Relaxed surfaces of Mg3HgO4 (Pmn21)

Miller indices refer to the conventional cell with roughly a = 6.8 Å, b = 5.9 Å, c = 5.4 Å. A slab's termination, or an adsorbate's site, needn't be the most stable one. Unless it was free, the lattice is the bulk crystal's, which may come from another functional.

A (010) slab with CO added as an adsorbate (1 C, 8 Hg, 24 Mg and 33 O atoms), relaxed in r2SCAN with the first 32 atoms held:
66
Lattice="5.3711 6.7101 0 -5.3711 6.7101 0 0 0 24.0787" pbc="T T F"
O -4.999 6.71 5.969
O 0.372 6.71 5.969
O 0.732 3.355 6.171
O 0.732 10.065 6.171
Mg 2.593 3.355 6.27
Hg -2.932 6.71 6.26
Hg 2.44 6.71 6.26
Mg 2.593 10.065 6.27
Mg 0.013 1.705 6.861
Mg 0.013 5.005 6.861
Mg 0.013 8.415 6.861
Mg 0.013 11.715 6.861
O -1.934 4.882 7.051
O 3.437 4.882 7.051
O -1.934 8.538 7.051
O 3.437 8.538 7.051
O 0.766 1.51 8.731
O 0.766 5.2 8.731
O 0.766 8.22 8.731
O 0.766 11.91 8.731
Mg -2.647 5.028 8.908
Mg 2.724 5.028 8.908
Mg -2.647 8.392 8.908
Mg 2.724 8.392 8.908
O -1.936 6.71 9.623
O 3.435 6.71 9.623
Mg -5.336 6.71 9.735
Mg 0.035 6.71 9.735
Hg 0.063 3.355 9.766
Hg 0.063 10.065 9.766
O -2.252 3.355 9.899
O -2.252 10.065 9.899
O -4.947 6.718 11.69
O 0.425 6.699 11.69
Mg -2.662 3.354 11.824
Hg -2.642 6.728 11.791
Hg 2.73 6.688 11.791
Mg -2.65 10.064 11.844
O 0.747 3.353 11.945
O 0.748 10.063 11.959
Mg 0.014 1.699 12.721
Mg 0.014 5.008 12.72
Mg 0.068 8.377 12.691
Mg 0.068 11.75 12.691
O -1.961 4.859 12.844
O 3.485 4.86 12.841
O -1.886 8.557 12.84
O 3.41 8.558 12.844
O 0.741 1.465 14.501
O 0.741 5.24 14.502
Mg 2.655 5.126 14.634
Mg -2.716 8.291 14.633
O 0.762 8.318 14.602
O 0.762 11.807 14.602
Mg -2.628 5.083 14.689
Mg 2.744 8.333 14.689
Mg -0.065 6.721 15.334
Mg 5.307 6.695 15.334
Hg -0.384 10.063 15.342
O -1.936 6.712 15.409
O 3.436 6.704 15.41
O -2.523 10.063 15.549
O -2.163 3.353 15.689
Hg 0.651 3.352 16.167
C -1.421 3.357 16.773
O -1.782 3.365 17.91

A (010) slab (8 Hg, 24 Mg and 32 O atoms), relaxed in r2SCAN with the first 32 atoms held:
64
Lattice="5.3711 6.7101 0 -5.3711 6.7101 0 0 0 24.0787" pbc="T T F"
O -4.999 6.71 5.969
O 0.372 6.71 5.969
O 0.732 3.355 6.171
O 0.732 10.065 6.171
Mg 2.593 3.355 6.27
Hg -2.932 6.71 6.26
Hg 2.44 6.71 6.26
Mg 2.593 10.065 6.27
Mg 0.013 1.705 6.861
Mg 0.013 5.005 6.861
Mg 0.013 8.415 6.861
Mg 0.013 11.715 6.861
O -1.934 4.882 7.051
O 3.437 4.882 7.051
O -1.934 8.538 7.051
O 3.437 8.538 7.051
O 0.766 1.51 8.731
O 0.766 5.2 8.731
O 0.766 8.22 8.731
O 0.766 11.91 8.731
Mg -2.647 5.028 8.908
Mg 2.724 5.028 8.908
Mg -2.647 8.392 8.908
Mg 2.724 8.392 8.908
O -1.936 6.71 9.623
O 3.435 6.71 9.623
Mg -5.336 6.71 9.735
Mg 0.035 6.71 9.735
Hg 0.063 3.355 9.766
Hg 0.063 10.065 9.766
O -2.252 3.355 9.899
O -2.252 10.065 9.899
O -4.937 6.709 11.68
O 0.435 6.708 11.68
Mg -2.649 3.354 11.844
Hg -2.621 6.707 11.811
Hg 2.751 6.71 11.811
Mg -2.649 10.064 11.844
O 0.752 3.353 11.957
O 0.751 10.063 11.955
Mg 0.04 1.671 12.67
Mg 0.041 5.036 12.67
Mg 0.039 8.382 12.671
Mg 0.039 11.745 12.671
O -1.917 4.864 12.849
O 3.452 4.864 12.848
O -1.919 8.553 12.848
O 3.454 8.554 12.849
O 0.754 1.525 14.528
O 0.754 5.18 14.529
O 0.754 8.235 14.529
O 0.754 11.89 14.528
Mg -2.67 5.058 14.718
Mg 2.7 5.059 14.717
Mg -2.671 8.358 14.716
Mg 2.702 8.357 14.718
Hg -0.242 3.352 15.321
Mg -0.091 6.708 15.309
Mg 5.281 6.708 15.309
Hg -0.244 10.063 15.32
O -1.952 6.708 15.409
O 3.42 6.708 15.409
O -2.311 3.353 15.609
O -2.312 10.063 15.609

A (010) slab (8 Hg, 24 Mg and 32 O atoms), relaxed in HSE06+D4 with the first 32 atoms held:
64
Lattice="5.3711 6.7101 0 -5.3711 6.7101 0 0 0 24.0787" pbc="T T F"
O -4.999 6.71 5.969
O 0.372 6.71 5.969
O 0.732 3.355 6.171
O 0.732 10.065 6.171
Mg 2.593 3.355 6.27
Hg -2.932 6.71 6.26
Hg 2.44 6.71 6.26
Mg 2.593 10.065 6.27
Mg 0.013 1.705 6.861
Mg 0.013 5.005 6.861
Mg 0.013 8.415 6.861
Mg 0.013 11.715 6.861
O -1.934 4.882 7.051
O 3.437 4.882 7.051
O -1.934 8.538 7.051
O 3.437 8.538 7.051
O 0.766 1.51 8.731
O 0.766 5.2 8.731
O 0.766 8.22 8.731
O 0.766 11.91 8.731
Mg -2.647 5.028 8.908
Mg 2.724 5.028 8.908
Mg -2.647 8.392 8.908
Mg 2.724 8.392 8.908
O -1.936 6.71 9.623
O 3.435 6.71 9.623
Mg -5.336 6.71 9.735
Mg 0.035 6.71 9.735
Hg 0.063 3.355 9.766
Hg 0.063 10.065 9.766
O -2.252 3.355 9.899
O -2.252 10.065 9.899
O -4.924 6.71 11.667
O 0.447 6.71 11.667
Mg -2.659 3.355 11.827
Hg -2.63 6.71 11.781
Hg 2.741 6.71 11.781
Mg -2.659 10.065 11.827
O 0.742 3.355 11.928
O 0.742 10.065 11.928
Mg 0.029 1.674 12.632
Mg 0.029 5.036 12.632
Mg 0.029 8.384 12.632
Mg 0.029 11.746 12.632
O -1.923 4.876 12.795
O 3.448 4.876 12.795
O -1.923 8.544 12.795
O 3.448 8.544 12.795
O 0.748 1.534 14.482
O 0.748 5.176 14.482
O 0.748 8.244 14.482
O 0.748 11.886 14.482
Mg -2.677 5.059 14.661
Mg 2.694 5.059 14.661
Mg -2.677 8.361 14.661
Mg 2.694 8.361 14.661
Mg -0.101 6.71 15.224
Mg 5.27 6.71 15.224
Hg -0.225 3.355 15.271
O -1.955 6.71 15.335
O 3.416 6.71 15.335
Hg -0.225 10.065 15.271
O -2.288 3.355 15.523
O -2.288 10.065 15.523

A (010) slab with CO added as an adsorbate (1 C, 8 Hg, 24 Mg and 33 O atoms), relaxed in HSE06+D4 with the first 32 atoms held:
66
Lattice="5.3711 6.7101 0 -5.3711 6.7101 0 0 0 24.0787" pbc="T T F"
O -4.999 6.71 5.969
O 0.372 6.71 5.969
O 0.732 3.355 6.171
O 0.732 10.065 6.171
Mg 2.593 3.355 6.27
Hg -2.932 6.71 6.26
Hg 2.44 6.71 6.26
Mg 2.593 10.065 6.27
Mg 0.013 1.705 6.861
Mg 0.013 5.005 6.861
Mg 0.013 8.415 6.861
Mg 0.013 11.715 6.861
O -1.934 4.882 7.051
O 3.437 4.882 7.051
O -1.934 8.538 7.051
O 3.437 8.538 7.051
O 0.766 1.51 8.731
O 0.766 5.2 8.731
O 0.766 8.22 8.731
O 0.766 11.91 8.731
Mg -2.647 5.028 8.908
Mg 2.724 5.028 8.908
Mg -2.647 8.392 8.908
Mg 2.724 8.392 8.908
O -1.936 6.71 9.623
O 3.435 6.71 9.623
Mg -5.336 6.71 9.735
Mg 0.035 6.71 9.735
Hg 0.063 3.355 9.766
Hg 0.063 10.065 9.766
O -2.252 3.355 9.899
O -2.252 10.065 9.899
O -4.935 6.718 11.675
O 0.436 6.7 11.675
Mg -2.673 3.354 11.808
Hg -2.651 6.725 11.763
Hg 2.72 6.693 11.763
Mg -2.664 10.064 11.826
O 0.734 3.354 11.919
O 0.739 10.064 11.932
Mg 0 1.7 12.686
Mg 0.001 5.008 12.686
Mg 0.054 8.378 12.651
Mg 0.054 11.75 12.651
O -1.973 4.87 12.801
O 3.476 4.871 12.789
O -1.895 8.547 12.788
O 3.398 8.548 12.801
O 0.742 1.462 14.453
O 0.742 5.245 14.453
Mg -2.647 5.083 14.641
Mg 2.651 5.13 14.577
Mg -2.72 8.288 14.577
O 0.74 8.326 14.56
Mg 2.724 8.334 14.641
O 0.74 11.801 14.56
O -1.944 6.711 15.344
Mg -0.081 6.72 15.262
O 3.427 6.707 15.344
Mg 5.29 6.697 15.262
Hg -0.383 10.063 15.282
O -2.517 10.064 15.476
O -2.16 3.354 15.602
Hg 0.656 3.353 16.07
C -1.405 3.354 16.679
O -1.779 3.353 17.809

A (010) slab with H added as an adsorbate (1 H, 4 Hg, 12 Mg and 16 O atoms, net moment 1 μB), relaxed in r2SCAN with the first 20 atoms held:
33
Lattice="5.3711 0 0 0 6.7101 0 0 0 24.0787" pbc="T T F"
O 0.372 0 5.969
O 0.732 3.355 6.171
Hg 2.44 0 6.26
Mg 2.593 3.355 6.27
Mg 0.013 1.705 6.861
Mg 0.013 5.005 6.861
O 3.437 1.828 7.051
O 3.437 4.882 7.051
O 0.766 1.51 8.731
O 0.766 5.2 8.731
Mg 2.724 1.682 8.908
Mg 2.724 5.028 8.908
O 3.435 0 9.623
Mg 0.035 0 9.735
Hg 0.063 3.355 9.766
O 3.119 3.355 9.899
O 0.433 0 11.68
Hg 2.748 0 11.812
Mg 2.721 3.355 11.844
O 0.75 3.355 11.956
Mg 0.051 1.69 12.708
Mg 0.051 5.021 12.708
O 3.461 1.851 12.845
O 3.462 4.859 12.845
O 0.781 1.531 14.544
O 0.781 5.181 14.543
Mg 2.741 1.604 14.664
Mg 2.741 5.108 14.664
Mg 5.331 0 15.341
O 3.458 0.001 15.442
O 3.12 3.356 15.57
Hg 0.266 3.356 15.903
H 2.987 3.357 16.523

A (010) slab with H added as an adsorbate (1 H, 4 Hg, 12 Mg and 16 O atoms, net moment 1 μB), relaxed in r2SCAN with the first 20 atoms held:
33
Lattice="5.3711 0 0 0 6.7101 0 0 0 24.0787" pbc="T T F"
O 0.372 0 5.969
O 0.732 3.355 6.171
Hg 2.44 0 6.26
Mg 2.593 3.355 6.27
Mg 0.013 1.705 6.861
Mg 0.013 5.005 6.861
O 3.437 1.828 7.051
O 3.437 4.882 7.051
O 0.766 1.51 8.731
O 0.766 5.2 8.731
Mg 2.724 1.682 8.908
Mg 2.724 5.028 8.908
O 3.435 0 9.623
Mg 0.035 0 9.735
Hg 0.063 3.355 9.766
O 3.119 3.355 9.899
O 0.433 0 11.68
Hg 2.748 0 11.812
Mg 2.721 3.355 11.844
O 0.75 3.355 11.956
Mg 0.03 1.684 12.623
Mg 0.047 5.02 12.741
O 3.464 1.851 12.849
O 3.451 4.874 12.826
O 0.789 5.231 14.528
O 0.787 1.641 14.562
Mg 2.85 1.694 14.724
Mg 2.719 5.093 14.684
H 0.553 2.526 14.882
Mg 5.347 6.704 15.343
O 3.479 0.029 15.423
O 3.133 3.399 15.597
Hg 4.83 3.904 16.768
